Relaxed surfaces of Ag8Te (P4/nmm)

Miller indices refer to the conventional cell with roughly a = 4.2 Å, c = 19.9 Å. A slab's termination, or an adsorbate's site, needn't be the most stable one. Unless it was free, the lattice is the bulk crystal's, which may come from another functional.

A (101) slab (48 Ag and 6 Te atoms), relaxed in r2SCAN+rVV10 with the first 22 atoms held:
54
Lattice="4.1448 0 0 0 20.4956 0 0 0 26.9605" pbc="T T F"
Ag 0 2.635 11.24
Ag 0 12.977 11.259
Ag 2.072 4.584 11.642
Ag 2.072 14.927 11.662
Ag 0 16.876 12.064
Ag 2.072 8.571 12.465
Ag 2.072 18.82 12.466
Ag 0 0.267 12.867
Te 0 10.539 12.872
Ag 2.072 2.215 13.269
Ag 2.072 12.558 13.289
Ag 0 4.165 13.672
Ag 0 14.509 13.692
Te 2.072 6.185 14.089
Ag 2.072 16.457 14.094
Ag 0 8.152 14.495
Ag 0 18.399 14.495
Ag 2.072 20.343 14.896
Ag 0 1.797 15.299
Ag 0 12.139 15.318
Ag 2.072 3.746 15.701
Ag 2.072 14.088 15.721
Ag 0 14.017 7.323
Ag 2.072 15.862 7.697
Ag 0 17.746 8.073
Ag 2.072 19.664 8.471
Te 0 11.396 8.573
Ag 0 1.115 8.87
Ag 2.072 13.404 9.208
Ag 2.072 3.029 9.29
Ag 0 15.382 9.695
Ag 0 5.034 9.784
Te 2.072 7.042 9.772
Ag 2.072 17.32 10.082
Ag 0 8.874 10.312
Ag 0 19.251 10.448
Ag 2.072 10.908 10.585
Ag 2.072 0.681 10.863
Ag 0 16.042 16.098
Ag 0 5.815 16.375
Ag 2.072 17.969 16.512
Ag 2.072 7.85 16.649
Ag 0 19.899 16.879
Te 0 9.681 17.189
Ag 2.072 11.69 17.176
Ag 2.072 1.342 17.265
Ag 0 13.695 17.671
Ag 0 3.319 17.752
Ag 2.072 15.609 18.091
Te 2.072 5.327 18.387
Ag 0 17.556 18.489
Ag 2.072 19.474 18.888
Ag 0 0.861 19.263
Ag 2.072 2.706 19.638

A (212) slab (96 Ag and 12 Te atoms), relaxed in r2SCAN+rVV10 with the first 41 atoms held:
108
Lattice="9.2681 0 0 1.8536 20.4116 0 0 0 25.3189" pbc="T T F"
Ag 9.268 3.634 10.657
Ag 2.78 7.717 10.846
Ag 3.707 18.019 10.828
Ag 4.634 1.684 11.017
Ag 5.561 11.889 11.018
Ag 7.414 5.76 11.207
Ag 8.341 16.061 11.19
Te 0.927 9.914 11.382
Ag 1.854 20.144 11.378
Ag 2.78 3.803 11.569
Te 3.707 14.033 11.564
Ag 6.488 18.186 11.739
Ag 5.561 7.886 11.757
Ag 7.414 1.851 11.929
Ag 8.341 12.057 11.929
Ag 0.927 5.927 12.119
Ag 1.854 16.229 12.101
Ag 4.634 20.312 12.289
Ag 5.561 3.971 12.48
Ag 8.341 8.054 12.668
Ag 9.268 18.356 12.651
Ag 0.927 2.021 12.84
Ag 1.854 12.226 12.84
Ag 3.707 6.097 13.03
Ag 4.634 16.397 13.012
Ag 5.561 0.069 13.201
Te 6.488 10.25 13.205
Ag 8.341 4.139 13.391
Te 9.268 14.37 13.387
Ag 1.854 8.222 13.58
Ag 2.78 18.523 13.562
Ag 3.707 2.187 13.752
Ag 4.634 12.394 13.752
Ag 6.488 6.264 13.941
Ag 7.414 16.566 13.924
Ag 8.341 0.237 14.112
Ag 1.854 4.308 14.303
Ag 4.634 8.391 14.491
Ag 5.561 18.693 14.473
Ag 6.488 2.358 14.663
Ag 7.414 12.562 14.663
Te 8.485 8.782 7.258
Ag 1.14 6.92 7.392
Ag 2.793 1.015 7.554
Ag 5.661 5.032 7.72
Te 2.084 13.364 7.664
Ag 9.308 19.501 7.913
Ag 1.001 3.169 8.008
Ag 6.661 15.362 7.963
Ag 3.776 7.042 8.181
Ag 4.822 17.503 8.247
Ag 5.579 1.188 8.333
Ag 9.672 11.114 8.254
Ag 8.376 5.207 8.507
Ag 4.687 13.469 8.665
Ag 2.816 19.587 8.665
Ag 3.754 3.311 8.813
Ag 9.423 15.138 8.844
Ag 6.58 7.393 8.925
Ag 8.388 1.381 9.131
Te 7.455 12.899 9.088
Ag 7.54 17.675 9.072
Ag 2.851 15.763 9.172
Te 4.585 9.471 9.386
Ag 1.91 5.368 9.457
Ag 5.615 19.804 9.57
Ag 6.533 3.423 9.757
Ag 9.26 7.559 9.915
Ag 7.491 9.948 9.891
Ag 2.677 11.689 9.895
Ag 10.252 17.76 9.881
Ag 1.846 1.501 10.13
Ag 4.69 5.562 10.344
Ag 5.606 15.86 10.421
Ag 8.372 19.989 10.493
Ag 9.252 6.46 14.815
Ag 2.749 14.329 14.84
Ag 10.212 16.731 14.863
Ag 1.845 0.423 14.99
Ag 4.633 4.485 15.171
Ag 8.335 18.893 15.326
Te 5.636 14.82 15.379
Ag 7.382 8.657 15.485
Ag 9.237 2.558 15.57
Ag 2.668 6.669 15.737
Te 2.755 11.241 15.659
Ag 3.645 16.905 15.837
Ag 4.607 0.622 15.902
Ag 0.84 9 16.107
Ag 7.408 4.637 16.161
Ag 5.502 10.843 16.167
Ag 9.771 13.138 16.295
Ag 1.836 19.034 16.301
Ag 2.756 2.684 16.518
Ag 5.57 6.786 16.651
Ag 6.429 17.144 16.68
Ag 7.41 0.773 16.833
Ag 0.918 4.799 16.981
Ag 3.661 8.85 17.012
Te 8.13 10.979 17.073
Ag 4.599 19.265 17.126
Ag 5.515 2.87 17.295
Ag 8.418 6.942 17.364
Te 1.718 15.431 17.423
Ag 9.096 17.331 17.489
Ag 0.878 0.915 17.592
Ag 3.678 5.025 17.722
Ag 7.364 19.427 17.922

A (212) slab (96 Ag and 12 Te atoms), relaxed in r2SCAN+rVV10 with the first 38 atoms held:
108
Lattice="9.2681 0 0 1.8536 20.4116 0 0 0 25.146" pbc="T T F"
Ag 2.78 19.639 10.655
Ag 3.707 3.298 10.846
Ag 6.488 7.381 11.034
Ag 7.414 17.683 11.016
Ag 8.341 1.348 11.206
Ag 9.268 11.552 11.206
Ag 1.854 5.424 11.395
Ag 2.78 15.724 11.378
Te 4.634 9.577 11.571
Ag 5.561 19.807 11.566
Ag 6.488 3.466 11.757
Te 7.414 13.696 11.752
Ag 9.268 7.549 11.945
Ag 10.195 17.85 11.928
Ag 1.854 1.514 12.117
Ag 2.78 11.721 12.117
Ag 4.634 5.59 12.307
Ag 5.561 15.892 12.289
Ag 8.341 19.976 12.478
Ag 9.268 3.634 12.668
Ag 3.707 18.019 12.839
Ag 2.78 7.717 12.857
Ag 4.634 1.684 13.029
Ag 5.561 11.889 13.029
Ag 7.414 5.76 13.218
Ag 8.341 16.061 13.201
Te 0.927 9.914 13.394
Ag 1.854 20.144 13.389
Ag 2.78 3.803 13.58
Te 3.707 14.033 13.575
Ag 5.561 7.886 13.768
Ag 6.488 18.186 13.751
Ag 7.414 1.851 13.94
Ag 8.341 12.057 13.94
Ag 0.927 5.927 14.13
Ag 1.854 16.229 14.112
Ag 4.634 20.312 14.3
Ag 5.561 3.971 14.491
Ag 1.907 2.601 7.385
Te 2.889 8.479 7.458
Ag 4.87 6.682 7.619
Ag 5.53 17.004 7.6
Ag 6.517 0.683 7.725
Te 5.776 13.003 7.824
Ag 9.363 4.688 7.866
Ag 3.741 19.143 8.025
Ag 10.265 15.055 8.056
Ag 4.657 2.793 8.174
Ag 7.505 6.7 8.364
Ag 8.38 17.132 8.369
Ag 9.277 0.823 8.471
Ag 4.043 10.827 8.459
Ag 2.835 4.921 8.666
Ag 8.395 13.078 8.814
Ag 3.803 14.975 8.836
Ag 6.523 19.292 8.811
Ag 7.438 2.98 8.991
Ag 1.01 7.058 9.13
Ag 1.93 17.332 9.202
Te 1.905 12.682 9.333
Ag 2.822 0.972 9.392
Ag 6.53 15.278 9.488
Ag 5.614 5.023 9.627
Te 8.291 9.144 9.581
Ag 9.314 19.436 9.733
Ag 0.94 3.098 9.973
Ag 3.688 7.228 10.121
Ag 1.92 9.635 10.074
Ag 6.369 11.345 10.072
Ag 4.639 17.472 10.142
Ag 5.567 1.159 10.312
Ag 8.391 5.231 10.527
Ag 9.313 15.549 10.572
Ag 8.296 8.061 14.574
Ag 9.218 18.379 14.619
Ag 0.92 2.039 14.834
Ag 3.702 6.138 15.004
Ag 4.653 16.382 15.025
Ag 1.973 12.265 15.074
Ag 6.421 13.975 15.072
Ag 5.547 0.1 15.173
Ag 8.295 4.174 15.413
Ag 2.728 18.587 15.519
Te 9.318 14.465 15.565
Ag 1.812 8.332 15.658
Ag 3.665 2.226 15.754
Te 6.436 10.928 15.813
Ag 6.411 6.278 15.944
Ag 7.331 16.552 16.016
Ag 8.318 0.219 16.155
Ag 1.818 4.318 16.335
Ag 4.538 8.635 16.31
Ag 9.214 10.532 16.332
Ag 5.506 18.689 16.48
Ag 6.479 2.375 16.675
Ag 4.298 12.783 16.687
Ag 9.229 6.478 16.777
Ag 10.104 16.91 16.782
Ag 1.83 0.405 16.972
Ag 4.6 4.467 17.121
Ag 7.345 8.555 17.09
Te 2.566 10.607 17.322
Ag 8.246 18.922 17.28
Ag 9.239 2.516 17.421
Ag 2.811 6.606 17.546
Ag 3.472 16.928 17.527
Te 5.452 15.131 17.688
Ag 4.58 0.597 17.761

A (211) slab (96 Ag and 12 Te atoms), relaxed in r2SCAN+rVV10 with the first 40 atoms held:
108
Lattice="9.2681 0 0 -3.7072 20.1576 0 0 0 25.3004" pbc="T T F"
Ag 3.707 6.622 10.717
Ag 1.854 16.798 10.708
Ag 8.341 4.638 10.901
Ag 6.488 14.814 10.892
Ag 3.707 2.657 11.083
Te 1.854 12.761 11.081
Ag 8.341 0.683 11.266
Ag 6.488 10.761 11.266
Ag 0 18.864 11.448
Ag 6.488 6.707 11.64
Ag 4.634 16.881 11.631
Ag 1.854 4.725 11.823
Ag 0 14.9 11.814
Ag 6.488 2.743 12.006
Ag 1.854 0.766 12.189
Ag 0 10.846 12.189
Te 4.634 8.846 12.373
Ag 2.78 18.949 12.371
Ag 0 6.792 12.563
Ag -1.854 16.968 12.554
Ag 4.634 4.809 12.746
Ag 2.78 14.985 12.737
Ag 0 2.828 12.929
Te -1.854 12.931 12.927
Ag 4.634 0.853 13.112
Ag 2.78 10.931 13.112
Ag 5.561 19.034 13.294
Ag 2.78 6.877 13.486
Ag 0.927 17.052 13.477
Ag 7.414 4.895 13.669
Ag 5.561 15.07 13.66
Ag 2.78 2.913 13.852
Ag 7.414 0.937 14.035
Ag 5.561 11.016 14.035
Te 0.927 9.016 14.219
Ag -0.927 19.12 14.217
Ag 5.561 6.962 14.409
Ag 3.707 17.139 14.4
Ag 0.927 4.979 14.592
Ag -0.927 15.155 14.583
Te 0.479 13.066 6.8
Ag 6.57 4.329 7.454
Ag 1.849 2.343 7.589
Ag 6.462 0.365 7.745
Ag 3.033 13.25 7.752
Ag -1.84 18.533 7.921
Ag 4.754 6.329 8.019
Ag 2.921 16.539 8.084
Ag 4.632 2.458 8.321
Ag 0.047 4.434 8.268
Ag -1.688 14.443 8.329
Te 2.926 8.461 8.396
Ag 1.461 10.886 8.395
Ag 0.001 0.414 8.488
Ag -1.208 11.611 8.524
Ag 0.952 18.574 8.672
Ag 7.496 6.522 8.949
Te 5.445 12.647 8.924
Ag 5.632 16.609 8.895
Ag 0.955 14.796 8.983
Ag 2.782 4.513 9.076
Ag 7.454 2.457 9.257
Ag 2.832 0.502 9.4
Ag 5.621 8.627 9.45
Ag 3.738 18.688 9.596
Ag 1.002 6.706 9.834
Te -0.86 9.15 9.788
Ag -0.919 16.727 9.81
Ag 5.568 4.564 10.023
Ag 3.781 14.73 10.063
Ag 0.929 2.554 10.2
Ag 3.672 10.668 10.19
Ag 5.543 0.597 10.359
Ag -2.791 18.795 10.554
Ag 5.572 2.982 14.747
Ag 0.944 1.023 14.941
Ag -0.891 11.109 15.11
Ag 1.851 19.223 15.1
Ag -1.001 7.047 15.237
Ag -2.787 17.213 15.278
Ag 3.7 5.049 15.491
Te 3.64 12.626 15.512
Ag 1.778 15.071 15.466
Ag 8.31 3.089 15.704
Ag 3.656 1.117 15.901
Ag 6.428 13.149 15.851
Ag 4.594 19.32 16.044
Ag -0.002 17.263 16.225
Ag 1.825 6.981 16.317
Ag 6.416 5.167 16.405
Te 6.603 9.129 16.377
Ag 4.553 15.255 16.352
Ag 1.828 3.203 16.629
Ag 6.486 1.206 16.812
Ag 3.989 10.165 16.776
Ag 1.319 10.891 16.905
Te -0.145 13.316 16.905
Ag 4.468 7.334 16.971
Ag 2.733 17.343 17.033
Ag -1.852 19.319 16.979
Ag -0.14 5.238 17.216
Ag -1.974 15.448 17.281
Ag 4.621 3.244 17.38
Ag -0.252 8.527 17.548
Ag 0.025 1.254 17.555
Ag 0.931 19.434 17.712
Ag 5.478 17.448 17.847
Te 2.302 8.711 18.5

A (211) slab (96 Ag and 12 Te atoms), relaxed in r2SCAN+rVV10 with the first 47 atoms held:
108
Lattice="9.2681 0 0 -3.7072 20.1576 0 0 0 26.7612" pbc="T T F"
Ag 1.854 4.725 11.075
Ag 0 14.9 11.066
Ag 6.488 2.743 11.258
Ag 1.854 0.766 11.44
Ag 0 10.846 11.44
Te 4.634 8.846 11.625
Ag 2.78 18.949 11.622
Ag 0 6.792 11.814
Ag -1.854 16.968 11.805
Ag 4.634 4.809 11.998
Ag 2.78 14.985 11.989
Ag 0 2.828 12.18
Te -1.854 12.931 12.178
Ag 4.634 0.853 12.363
Ag 2.78 10.931 12.363
Ag 5.561 19.034 12.545
Ag 2.78 6.877 12.737
Ag 0.927 17.052 12.728
Ag 7.414 4.895 12.92
Ag 5.561 15.07 12.911
Ag 2.78 2.913 13.103
Ag 7.414 0.937 13.286
Ag 5.561 11.016 13.286
Te 0.927 9.016 13.471
Ag -0.927 19.12 13.468
Ag 5.561 6.962 13.66
Ag 3.707 17.139 13.651
Ag 0.927 4.979 13.843
Ag -0.927 15.155 13.834
Ag 5.561 2.998 14.026
Te 3.707 13.102 14.024
Ag 0.927 1.024 14.209
Ag -0.927 11.101 14.209
Ag 1.854 19.205 14.391
Ag -0.927 7.048 14.583
Ag -2.78 17.222 14.574
Ag 3.707 5.066 14.766
Ag 1.854 15.241 14.757
Ag 8.341 3.083 14.949
Ag 3.707 1.107 15.132
Ag 1.854 11.187 15.132
Te 6.488 9.186 15.316
Ag 4.634 19.29 15.314
Ag 1.854 7.133 15.506
Ag 0 17.309 15.497
Ag 6.488 5.15 15.689
Ag 4.634 15.326 15.68
Te 2.959 7.138 7.187
Te -1.27 8.203 7.522
Ag 4.638 2.397 7.758
Ag 7.711 5.404 7.791
Ag 0.971 18.65 8.126
Ag 5.516 7.309 8.177
Ag 2.763 4.482 8.333
Ag 7.419 2.634 8.551
Ag 2.788 0.514 8.735
Ag 1.208 14.291 8.779
Ag 3.728 18.705 8.945
Ag 3.297 9.203 9.044
Ag 0.501 9.522 9.049
Ag 0.816 6.59 9.06
Ag -0.793 16.68 9.096
Ag 5.5 4.571 9.256
Ag 0.927 2.59 9.358
Ag 3.859 14.661 9.478
Ag 5.634 0.611 9.61
Te 2.097 11.681 9.657
Ag -2.744 18.764 9.747
Ag 1.929 16.723 9.938
Ag 3.58 6.59 10.043
Ag 7.009 9.17 10.017
Ag -2.734 14.9 10.139
Ag 8.409 4.625 10.257
Ag 8.399 0.699 10.447
Ag 3.657 2.666 10.358
Ag 0.004 18.881 10.734
Ag 6.538 6.607 10.907
Ag 4.686 16.898 10.86
Ag 6.439 13.168 15.118
Ag 1.831 3.12 15.91
Ag 6.514 1.201 16.023
Te -0.13 13.318 15.998
Ag 2.792 17.412 16.341
Ag -1.881 19.331 16.281
Ag 4.542 7.237 16.409
Ag 4.235 10.048 16.489
Ag 0.02 5.204 16.616
Ag -1.895 15.473 16.621
Ag 4.601 3.18 16.831
Ag 0.014 1.266 17.005
Ag 4.202 12.884 17.021
Ag 0.899 19.453 17.059
Ag 7.39 7.183 17.267
Ag 2.783 5.29 17.394
Ag 0.927 15.543 17.434
Ag 5.57 17.514 17.382
Ag 7.388 3.29 17.667
Ag 2.776 1.281 17.852
Te 2.294 11.074 17.987
Ag 3.72 19.51 18.021
Ag 5.517 5.341 18.271
Ag -0.878 17.589 18.276
Te 5.448 14.843 18.598
Ag 5.541 1.3 18.72
Ag 2.375 13.762 18.937
Ag 3.324 16.545 18.945
Ag 1.555 18.69 19.566
Te 0.852 16.036 20.161

A (210) slab (96 Ag and 12 Te atoms), relaxed in r2SCAN+rVV10 with the first 36 atoms held:
108
Lattice="9.2681 0 0 0 20.0722 0 0 0 24.5949" pbc="T T F"
Ag 3.707 -0.001 10.907
Ag 8.341 1.984 10.907
Ag 3.707 3.975 10.907
Ag 8.341 5.965 10.907
Ag 8.341 10.036 10.907
Te 3.707 12.045 10.907
Ag 8.341 14.107 10.907
Ag 3.707 16.099 10.907
Ag 8.341 18.088 10.907
Ag 6.488 0.001 11.834
Ag 1.854 1.984 11.834
Ag 6.488 3.973 11.834
Ag 1.854 5.965 11.834
Te 6.488 8.027 11.834
Ag 1.854 10.036 11.834
Ag 1.854 14.107 11.834
Ag 6.488 16.097 11.834
Ag 1.854 18.088 11.834
Ag 0 -0.001 12.761
Ag 4.634 1.984 12.761
Ag 0 3.975 12.761
Ag 4.634 5.965 12.761
Ag 4.634 10.036 12.761
Te 0 12.045 12.761
Ag 4.634 14.107 12.761
Ag 0 16.099 12.761
Ag 4.634 18.088 12.761
Ag 2.78 0.001 13.688
Ag 7.414 1.984 13.688
Ag 2.78 3.973 13.688
Ag 7.414 5.965 13.688
Te 2.78 8.027 13.688
Ag 7.414 10.036 13.688
Ag 7.414 14.107 13.688
Ag 2.78 16.097 13.688
Ag 7.414 18.088 13.688
Te 2.323 13.037 6.577
Ag 1.858 -0.001 7.365
Ag 6.498 2.026 7.389
Ag 6.579 5.961 7.419
Ag 6.408 14.234 7.357
Ag 1.893 16.015 7.372
Ag 6.522 18.048 7.371
Ag 1.91 4.081 7.49
Te 4.744 8.154 7.818
Ag 3.47 10.829 8.053
Ag 0.731 11.293 8.108
Ag 0.044 18.034 8.129
Ag 4.658 20.056 8.132
Ag 0.037 2.011 8.158
Ag 4.648 4.006 8.214
Ag 0.055 14.061 8.154
Ag 4.653 16.154 8.196
Ag 0.057 6.056 8.291
Te 7.352 12.025 8.78
Ag 7.48 8.153 8.886
Ag 2.79 18.081 9.043
Ag 7.47 20.064 9.01
Ag 2.816 1.973 9.055
Ag 7.482 3.993 9.065
Ag 2.845 6.279 9.095
Ag 2.899 14.061 9.078
Ag 7.479 16.086 9.077
Te 0.995 8.72 9.2
Ag 5.494 10.028 9.852
Ag 0.91 -0.002 10.001
Ag 5.565 1.981 10.017
Ag 5.495 6.021 10.003
Ag 0.94 16.079 10.018
Ag 5.567 18.107 10.024
Ag 0.962 4.026 10.05
Ag 5.633 14.072 10.067
Ag 0.855 6 14.527
Ag 5.526 16.046 14.544
Ag 5.578 0.002 14.593
Ag 0.921 1.965 14.571
Ag 5.548 3.993 14.577
Ag 0.993 14.052 14.592
Ag 0.923 18.091 14.578
Ag 0.993 10.044 14.743
Te 5.493 11.352 15.394
Ag 8.277 3.987 15.518
Ag 3.589 6.011 15.517
Ag 3.642 13.793 15.5
Ag 8.274 16.079 15.53
Ag 3.672 18.099 15.54
Ag 8.285 0.008 15.585
Ag 3.697 1.991 15.552
Ag 8.276 11.919 15.709
Te 8.403 8.047 15.815
Ag 6.43 14.016 16.304
Ag 1.835 3.918 16.398
Ag 6.433 6.011 16.441
Ag 1.84 16.067 16.381
Ag 6.45 18.061 16.437
Ag 1.83 0.016 16.463
Ag 6.444 2.039 16.466
Ag 5.757 8.779 16.487
Ag 3.018 9.243 16.542
Te 1.743 11.918 16.777
Ag 4.578 15.991 17.105
Ag 4.63 0.001 17.23
Ag 9.234 2.024 17.224
Ag 4.594 4.057 17.223
Ag 0.079 5.838 17.238
Ag 9.177 14.111 17.176
Ag 9.257 18.047 17.206
Te 4.165 7.035 18.018

A (113) slab (64 Ag and 8 Te atoms), relaxed in r2SCAN+rVV10 with the first 26 atoms held:
72
Lattice="5.8616 0 0 2.9308 21.9135 0 0 0 25.139" pbc="T T F"
Ag 2.931 4.288 10.936
Ag 5.862 4.288 10.936
Ag 4.396 15.333 10.975
Ag 7.327 15.334 10.975
Ag 1.465 1.877 11.48
Ag 4.396 1.875 11.479
Ag 2.931 12.922 11.518
Ag 5.862 12.922 11.518
Te 4.396 10.445 12.033
Ag 2.931 21.379 12.023
Ag 5.862 21.379 12.023
Ag 2.931 8.017 12.569
Ag 5.862 8.017 12.569
Ag 4.396 18.974 12.57
Ag 7.327 18.973 12.569
Te 4.396 5.589 13.106
Ag 2.931 16.568 13.116
Ag 5.862 16.568 13.116
Ag 2.931 3.112 13.621
Ag 5.862 3.112 13.621
Ag 4.396 14.158 13.66
Ag 7.327 14.157 13.659
Ag 1.465 0.7 14.164
Ag 4.396 0.701 14.164
Ag 2.931 11.746 14.203
Ag 5.862 11.746 14.203
Te 4.367 7.688 7.431
Ag 7.325 21.245 7.391
Ag 2.938 18.889 7.843
Ag 5.853 18.888 7.844
Ag 5.848 5.373 8.236
Ag 2.933 5.365 8.256
Ag 4.395 16.517 8.342
Ag 7.326 16.508 8.326
Ag 4.395 2.989 8.8
Ag 1.46 3.059 8.828
Ag 2.978 14.148 8.816
Ag 5.811 14.15 8.817
Ag 5.943 9.348 9.111
Te 7.32 11.815 9.169
Ag 2.906 0.65 9.328
Ag 5.883 0.649 9.329
Ag 3.089 9.418 9.432
Ag 4.396 20.18 9.896
Ag 7.326 20.175 9.926
Ag 4.408 6.898 10.286
Te 1.467 7.112 10.339
Ag 2.93 17.749 10.469
Ag 5.862 17.748 10.469
Ag 2.932 20.198 14.67
Ag 5.861 20.199 14.67
Te 1.464 8.922 14.8
Ag 4.385 9.136 14.853
Ag 4.397 17.772 15.213
Ag 7.327 17.767 15.243
Ag 5.703 6.616 15.707
Ag 2.909 15.385 15.81
Ag 5.887 15.384 15.811
Te 1.473 4.219 15.97
Ag 2.849 6.685 16.028
Ag 2.981 1.884 16.322
Ag 5.815 1.886 16.323
Ag 4.398 13.044 16.339
Ag 7.333 12.974 16.311
Ag 4.397 21.439 16.813
Ag 7.328 21.43 16.797
Ag 2.945 10.66 16.903
Ag 5.86 10.669 16.883
Ag 2.924 19.058 17.296
Ag 5.87 19.059 17.295
Te 4.425 8.345 17.708
Ag 4.398 16.703 17.748

A (112) slab (64 Ag and 8 Te atoms), relaxed in r2SCAN+rVV10 with the first 28 atoms held:
72
Lattice="5.8616 0 0 0 20.9105 0 0 0 25.3608" pbc="T T F"
Ag 0 0.261 10.569
Ag 2.931 0.261 10.569
Te 4.396 6.473 10.857
Ag 0 12.72 11.155
Ag 2.931 12.72 11.155
Ag 1.465 18.858 11.42
Ag 4.396 18.856 11.42
Ag 0 4.083 11.685
Ag 2.931 4.083 11.685
Te 1.465 10.33 11.983
Ag 0 16.541 12.27
Ag 2.931 16.541 12.27
Ag 1.465 1.76 12.534
Ag 4.396 1.762 12.534
Ag 0 7.991 12.827
Ag 2.931 7.991 12.827
Ag 1.465 14.221 13.12
Ag 4.396 14.22 13.119
Ag 0 20.35 13.383
Ag 2.931 20.35 13.383
Te 1.465 5.651 13.67
Ag 0 11.898 13.968
Ag 2.931 11.898 13.968
Ag 1.465 18.034 14.233
Ag 4.396 18.036 14.234
Ag 0 3.261 14.499
Ag 2.931 3.261 14.499
Te 4.396 9.508 14.796
Te 1.465 6.059 6.883
Te 4.396 10.055 7.445
Ag 1.465 15.621 7.691
Ag 4.396 15.636 7.693
Ag 2.933 1.03 7.887
Ag 5.86 1.03 7.887
Ag 2.96 7.758 8.474
Ag 5.832 7.758 8.474
Ag 0.005 13.28 8.453
Ag 2.926 13.28 8.453
Ag 1.465 19.622 8.603
Ag 4.396 19.62 8.604
Ag 0.025 4.865 8.901
Ag 2.906 4.865 8.901
Ag 0 17.346 9.431
Ag 2.931 17.346 9.431
Ag 0.035 10.404 9.62
Ag 2.896 10.404 9.62
Ag 1.465 2.576 9.733
Ag 4.396 2.591 9.744
Ag 1.465 14.998 10.346
Ag 4.396 14.986 10.359
Ag 2.939 15.714 15.053
Ag 5.853 15.714 15.053
Ag 1.465 0.938 15.294
Ag 4.396 0.929 15.287
Ag 0.039 7.19 15.934
Ag 2.891 7.19 15.934
Ag 1.465 13.349 15.936
Ag 4.396 13.288 15.966
Ag 2.935 19.491 16.201
Ag 5.857 19.491 16.201
Te 4.396 4.716 16.641
Ag 0.085 10.965 16.735
Ag 2.846 10.965 16.735
Ag 1.465 17.236 17.043
Ag 4.396 17.238 17.06
Ag 0.046 2.464 17.279
Ag 2.885 2.464 17.279
Ag 2.933 14.918 17.736
Ag 5.859 14.918 17.736
Te 1.465 8.75 17.818
Ag 1.465 0.168 17.978
Ag 4.396 0.153 17.994

A (201) slab (80 Ag and 10 Te atoms), relaxed in r2SCAN+rVV10 with the first 38 atoms held:
90
Lattice="4.1448 0 0 0 40.3577 0 0 0 25.9325" pbc="T T F"
Ag 0 9.557 10.905
Ag 2.072 29.736 10.905
Te 0 31.734 11.111
Ag 0 13.607 11.323
Ag 2.072 33.786 11.323
Ag 2.072 15.587 11.527
Ag 0 35.767 11.527
Ag 0 17.567 11.732
Ag 2.072 37.746 11.732
Ag 2.072 19.541 11.936
Ag 0 39.718 11.935
Ag 2.072 1.335 12.139
Ag 0 21.514 12.139
Ag 0 3.315 12.344
Ag 2.072 23.493 12.344
Ag 2.072 5.295 12.548
Ag 0 25.474 12.548
Te 2.072 27.525 12.76
Ag 2.072 9.344 12.966
Ag 0 29.523 12.966
Te 0 11.343 13.173
Ag 2.072 13.394 13.384
Ag 0 33.573 13.384
Ag 0 15.375 13.589
Ag 2.072 35.553 13.589
Ag 2.072 17.354 13.793
Ag 0 37.533 13.793
Ag 0 19.327 13.997
Ag 2.072 39.507 13.997
Ag 0 1.122 14.201
Ag 2.072 21.301 14.201
Ag 2.072 3.101 14.405
Ag 0 23.281 14.405
Ag 0 5.082 14.61
Ag 2.072 25.261 14.61
Te 2.072 7.133 14.821
Ag 0 9.132 15.028
Ag 2.072 29.311 15.028
Ag 0 14.384 7.204
Ag 2.072 16.168 7.49
Ag 0 18.027 7.676
Ag 2.072 19.965 7.875
Ag 0 21.927 8.065
Ag 2.072 23.815 8.237
Ag 0 25.765 8.373
Te 2.072 27.838 8.428
Te 0 11.9 8.486
Ag 2.072 10.236 9.188
Ag 2.072 13.791 9.302
Ag 0 34.111 9.353
Ag 0 15.824 9.529
Ag 2.072 36.015 9.517
Ag 2.072 17.805 9.728
Ag 0 37.973 9.707
Ag 0 19.761 9.886
Ag 2.072 39.94 9.922
Ag 0 1.565 10.118
Ag 2.072 21.714 10.108
Te 2.072 7.676 10.33
Ag 0 23.678 10.294
Ag 2.072 3.551 10.385
Ag 2.072 25.629 10.405
Ag 0 27.774 10.437
Ag 0 5.629 10.662
Ag 2.072 33.239 15.27
Ag 2.072 11.093 15.496
Ag 0 13.238 15.527
Ag 0 35.317 15.547
Ag 2.072 15.19 15.639
Te 0 31.192 15.602
Ag 0 17.154 15.825
Ag 2.072 37.303 15.814
Ag 2.072 19.106 16.046
Ag 0 39.286 16.01
Ag 2.072 0.895 16.225
Ag 0 21.062 16.204
Ag 0 2.853 16.416
Ag 2.072 23.043 16.403
Ag 2.072 4.757 16.58
Ag 0 25.077 16.63
Ag 0 28.632 16.744
Te 2.072 26.968 17.447
Te 0 11.03 17.504
Ag 2.072 13.102 17.559
Ag 0 15.053 17.696
Ag 2.072 16.941 17.867
Ag 0 18.903 18.058
Ag 2.072 20.841 18.256
Ag 0 22.699 18.443
Ag 2.072 24.484 18.729

A (102) slab (48 Ag and 6 Te atoms), relaxed in r2SCAN+rVV10 with the first 24 atoms held:
54
Lattice="4.1448 0 0 0 21.7166 0 0 0 28.5313" pbc="T T F"
Ag 2.072 1.558 11.754
Ag 0 12.507 11.791
Ag 0 18.804 12.15
Ag 2.072 14.345 12.551
Ag 0 9.875 12.946
Ag 2.072 20.643 12.909
Ag 2.072 5.321 13.308
Ag 0 16.178 13.308
Ag 0 0.767 13.669
Ag 2.072 11.714 13.706
Te 0 7.177 14.075
Ag 2.072 18.013 14.065
Te 2.072 2.673 14.457
Ag 0 13.554 14.466
Ag 0 19.853 14.825
Ag 2.072 9.084 14.862
Ag 0 4.53 15.223
Ag 2.072 15.389 15.224
Ag 0 10.924 15.622
Ag 2.072 21.692 15.585
Ag 0 17.222 15.981
Ag 2.072 12.763 16.382
Ag 2.072 19.06 16.74
Ag 0 8.293 16.777
Ag 2.072 12.364 7.4
Ag 0 14.093 8.109
Ag 2.072 15.911 8.801
Ag 0 11.428 9.069
Ag 0 17.746 9.523
Te 0 8.763 10.02
Ag 2.072 13.284 9.96
Ag 2.072 19.579 10.275
Te 2.072 4.175 10.609
Ag 0 15.156 10.689
Ag 2.072 10.634 11.011
Ag 0 21.405 11.049
Ag 0 5.87 11.241
Ag 2.072 16.99 11.412
Ag 2.072 7.884 11.873
Ag 0 1.966 16.658
Ag 0 14.577 17.12
Ag 2.072 3.98 17.29
Ag 2.072 10.162 17.482
Ag 0 20.933 17.52
Ag 2.072 16.411 17.842
Te 0 5.675 17.923
Ag 0 11.988 18.256
Te 2.072 1.088 18.512
Ag 0 18.283 18.571
Ag 2.072 13.821 19.009
Ag 2.072 20.139 19.462
Ag 0 15.656 19.73
Ag 2.072 17.474 20.422
Ag 0 19.203 21.131
